Relaxed crystal structures

LiAlSiO4 (P6422), relaxed in r2SCAN+rVV10:
{"group": "P6_422", "cell": {"a": 5.234, "c": 11.332}, "sites": [["Li", "3a", 0, 0, 0], ["Si", "3c", 0.5, 0, 0], ["Al", "3d", 0.5, 0, 0.5], ["O", "12k", 0.1934, 0.3992, 0.2553]]}

B2O3 (P63/mcm), relaxed in r2SCAN+rVV10:
{"group": "P6_3/mcm", "cell": {"a": 8.667, "c": 6.078}, "sites": [["B", "12j", 0.5193, 0.1641, 0.25], ["O", "12j", 0.813, 0.5015, 0.25], ["O", "6g", 0.3718, 0, 0.25]]}

NaSi5BO12 (P21), relaxed in r2SCAN+rVV10:
{"group": "P2_1", "cell": {"a": 10.975, "b": 4.834, "c": 10.997, "beta": 102.97}, "sites": [["Na", "2a", 0.0626, 0.52, 0.9485], ["B", "2a", 0.1395, 0.0283, 0.8626], ["Si", "2a", 0.2367, 0.5165, 0.7719], ["Si", "2a", 0.232, 0.0419, 0.1296], ["Si", "2a", 0.8728, 0.0622, 0.7553], ["Si", "2a", 0.4985, 1.0421, 0.0829], ["Si", "2a", 0.9154, 0.006, 0.4956], ["O", "2a", 0.2262, 0.2526, 0.8611], ["O", "2a", 0.1512, 0.7762, 0.7953], ["O", "2a", 0.1488, 0.9366, -0.003], ["O", "2a", 1.0131, 0.1547, 0.8194], ["O", "2a", 0.3838, 0.5962, 0.8026], ["O", "2a", 0.191, 0.4339, 0.6262], ["O", "2a", 0.1581, 0.3204, 0.1536], ["O", "2a", 0.2205, 0.8181, 0.2362], ["O", "2a", 0.3745, 0.1164, 0.1325], ["O", "2a", 0.8554, 0.9499, 0.6154], ["O", "2a", 0.4886, 0.7243, 0.0369], ["O", "2a", 0.9596, 0.3248, 0.4982]]}

LiSi5BO12 (P21), relaxed in r2SCAN+rVV10:
{"group": "P2_1", "cell": {"a": 11.029, "b": 4.666, "c": 10.727, "beta": 102.78}, "sites": [["Li", "2a", 0.1012, 0.51, 0.9446], ["B", "2a", 0.1451, 0.0391, 0.8579], ["Si", "2a", 0.2402, 0.5423, 0.7599], ["Si", "2a", 0.2327, 0.039, 0.1224], ["Si", "2a", 0.8828, 0.0605, 0.7716], ["Si", "2a", 0.4982, 0.0627, 0.0865], ["Si", "2a", 0.9164, -0.0071, 0.5041], ["O", "2a", 0.2265, 0.2873, 0.8604], ["O", "2a", 0.1498, 0.8132, 0.7685], ["O", "2a", 0.172, 0.8936, -0.014], ["O", "2a", 0.0194, 0.1772, 0.8375], ["O", "2a", 0.3855, 0.632, 0.7972], ["O", "2a", 0.2004, 0.4342, 0.6131], ["O", "2a", 0.147, 0.3231, 0.1268], ["O", "2a", 0.2166, 0.819, 0.2342], ["O", "2a", 0.3745, 0.1381, 0.1379], ["O", "2a", 0.872, 0.9133, 0.6344], ["O", "2a", 0.4918, 0.731, 0.0429], ["O", "2a", 0.9609, 0.3231, 0.5144]]}
